Relaxed structures: Fm-3m Al(100) on Pnma Ru2Si(001)

8 cells of Al(100) on 3 of Ru2Si(001), with [001] along [010]; the film is strained by +0.7% and −0.8% in the plane and +0.2% along its normal. The learned potential PET-MAD placed the film on the substrate, for up to three pairs of terminations. DFT then relaxed up to 6 Å on each side of the interface, with the rest of the substrate held and the rest of the film rigid, and the same atoms of each slab alone.

The interface (Al48Ru48Si24), relaxed in r2SCAN+rVV10:
120
Lattice="4.0035 0 0 0 15.7811 0 0 0 38.4" pbc="T T F"
Ru 3.002 4.013 6.528
Ru 3.002 9.274 6.528
Ru 3.002 14.534 6.528
Si 3 1.542 6.641
Si 3 6.802 6.641
Si 3 12.062 6.641
Ru 1.004 5.18 7.304
Ru 1.004 10.441 7.304
Ru 1.004 15.701 7.304
Ru 0.998 2.482 7.801
Ru 0.998 7.742 7.801
Ru 0.998 13.003 7.801
Si 3.002 3.625 8.806
Si 3.002 8.885 8.806
Si 3.002 14.145 8.806
Ru 3.002 0.874 8.982
Ru 3.002 6.134 8.982
Ru 3.002 11.395 8.982
Ru 1.001 4.379 9.863
Ru 1.001 9.64 9.863
Ru 1.001 14.9 9.863
Si 1.001 1.576 10.155
Si 1.001 6.836 10.155
Si 1.001 12.096 10.155
Ru 3.001 2.708 11.031
Ru 3.001 7.969 11.031
Ru 3.001 13.229 11.031
Ru 3.003 0.074 11.559
Ru 3.003 5.334 11.559
Ru 3.003 10.595 11.559
Si 1.001 4.206 12.405
Si 1.001 9.467 12.405
Si 1.001 14.727 12.405
Ru 1.001 1.753 12.644
Ru 1.001 7.013 12.644
Ru 1.001 12.274 12.644
Ru 3.003 3.508 13.611
Ru 3.003 8.768 13.611
Ru 3.003 14.028 13.611
Si 3.003 1.054 13.849
Si 3.003 6.314 13.849
Si 3.003 11.575 13.849
Ru 1.001 5.186 14.696
Ru 1.001 10.447 14.696
Ru 1.001 15.707 14.696
Ru 1 2.533 15.212
Ru 1 7.794 15.238
Ru 1.001 13.101 15.294
Si 3.002 3.598 16.107
Si 3.002 8.888 16.11
Si 3.002 14.345 16.112
Ru 3.002 1.005 16.291
Ru 3.002 11.341 16.314
Ru 3.002 6.101 16.351
Ru 1 4.35 17.179
Ru 1 9.611 17.265
Ru 1 15.039 17.338
Si 1 12.043 17.524
Si 1.001 6.849 17.565
Si 1 1.62 17.67
Ru 3.002 7.932 18.416
Ru 3.002 13.23 18.368
Ru 3.002 2.681 18.506
Ru 3.002 5.338 18.816
Ru 3.002 10.497 18.914
Si 1.001 4.282 19.492
Si 0.999 14.313 19.503
Si 1 9.191 19.62
Ru 3.001 15.748 19.747
Ru 1 12 20.015
Ru 1 6.727 20.141
Ru 0.999 2.086 20.259
Al 3.001 13.452 20.914
Al 3.001 10.652 21.387
Al 3.001 6.321 21.535
Al 0.999 0.01 21.63
Al 3 2.031 21.628
Al 0.998 4.189 21.909
Al 0.998 8.279 22.033
Al 0.999 12.309 22.348
Al 0.997 2.26 23.806
Al 2.999 4.293 23.774
Al 2.999 0.39 23.92
Al 0.998 6.241 23.89
Al 2.999 8.206 23.899
Al 0.998 10.182 23.922
Al 3 12.214 24.031
Al 0.997 14.307 23.971
Al 2.999 2.364 25.927
Al 0.997 4.286 25.914
Al 2.999 6.252 25.937
Al 2.999 10.196 25.937
Al 0.997 0.426 25.974
Al 0.997 8.217 25.962
Al 0.997 12.203 25.997
Al 2.999 14.197 25.965
Al 2.999 0.363 27.995
Al 0.997 2.336 27.995
Al 2.999 4.308 27.995
Al 0.997 6.281 27.995
Al 2.999 8.254 27.995
Al 0.997 10.226 27.995
Al 2.999 12.199 27.995
Al 0.997 14.172 27.995
Al 0.997 0.362 30.009
Al 2.999 2.335 30.009
Al 0.997 4.308 30.009
Al 2.999 6.28 30.009
Al 0.997 8.253 30.009
Al 2.999 10.226 30.009
Al 0.997 12.198 30.009
Al 2.999 14.171 30.009
Al 3 0.361 32.04
Al 0.998 2.334 32.04
Al 3 4.306 32.04
Al 0.998 6.279 32.04
Al 3 8.252 32.04
Al 0.998 10.224 32.04
Al 3 12.197 32.04
Al 0.998 14.169 32.04

The strained slab of Fm-3m Al(100) alone (Al48), relaxed in r2SCAN+rVV10:
48
Lattice="4.0035 0 0 0 15.7811 0 0 0 24" pbc="T T F"
Al 0.998 0.408 6.945
Al 2.999 2.381 6.946
Al 0.998 4.353 6.945
Al 2.999 6.326 6.947
Al 0.998 8.298 6.945
Al 2.999 10.271 6.945
Al 0.998 12.243 6.945
Al 2.999 14.216 6.945
Al 2.997 0.409 8.974
Al 0.996 2.381 8.974
Al 2.997 4.354 8.974
Al 0.996 6.326 8.974
Al 2.997 8.298 8.975
Al 0.996 10.271 8.974
Al 2.997 12.244 8.973
Al 0.996 14.217 8.973
Al 0.994 0.408 10.987
Al 2.996 2.38 10.987
Al 0.994 4.353 10.987
Al 2.996 6.325 10.987
Al 0.994 8.298 10.987
Al 2.996 10.271 10.987
Al 0.994 12.243 10.987
Al 2.996 14.216 10.987
Al 2.996 0.408 13.01
Al 0.994 2.381 13.01
Al 2.996 4.353 13.01
Al 0.994 6.326 13.01
Al 2.996 8.298 13.01
Al 0.994 10.271 13.01
Al 2.996 12.244 13.01
Al 0.994 14.216 13.01
Al 0.993 0.407 15.024
Al 2.995 2.38 15.024
Al 0.993 4.352 15.024
Al 2.995 6.325 15.024
Al 0.993 8.298 15.024
Al 2.995 10.27 15.024
Al 0.993 12.243 15.024
Al 2.995 14.216 15.024
Al 2.997 0.406 17.055
Al 0.995 2.378 17.055
Al 2.997 4.351 17.055
Al 0.995 6.324 17.055
Al 2.997 8.296 17.055
Al 0.995 10.269 17.055
Al 2.997 12.242 17.055
Al 0.995 14.214 17.055
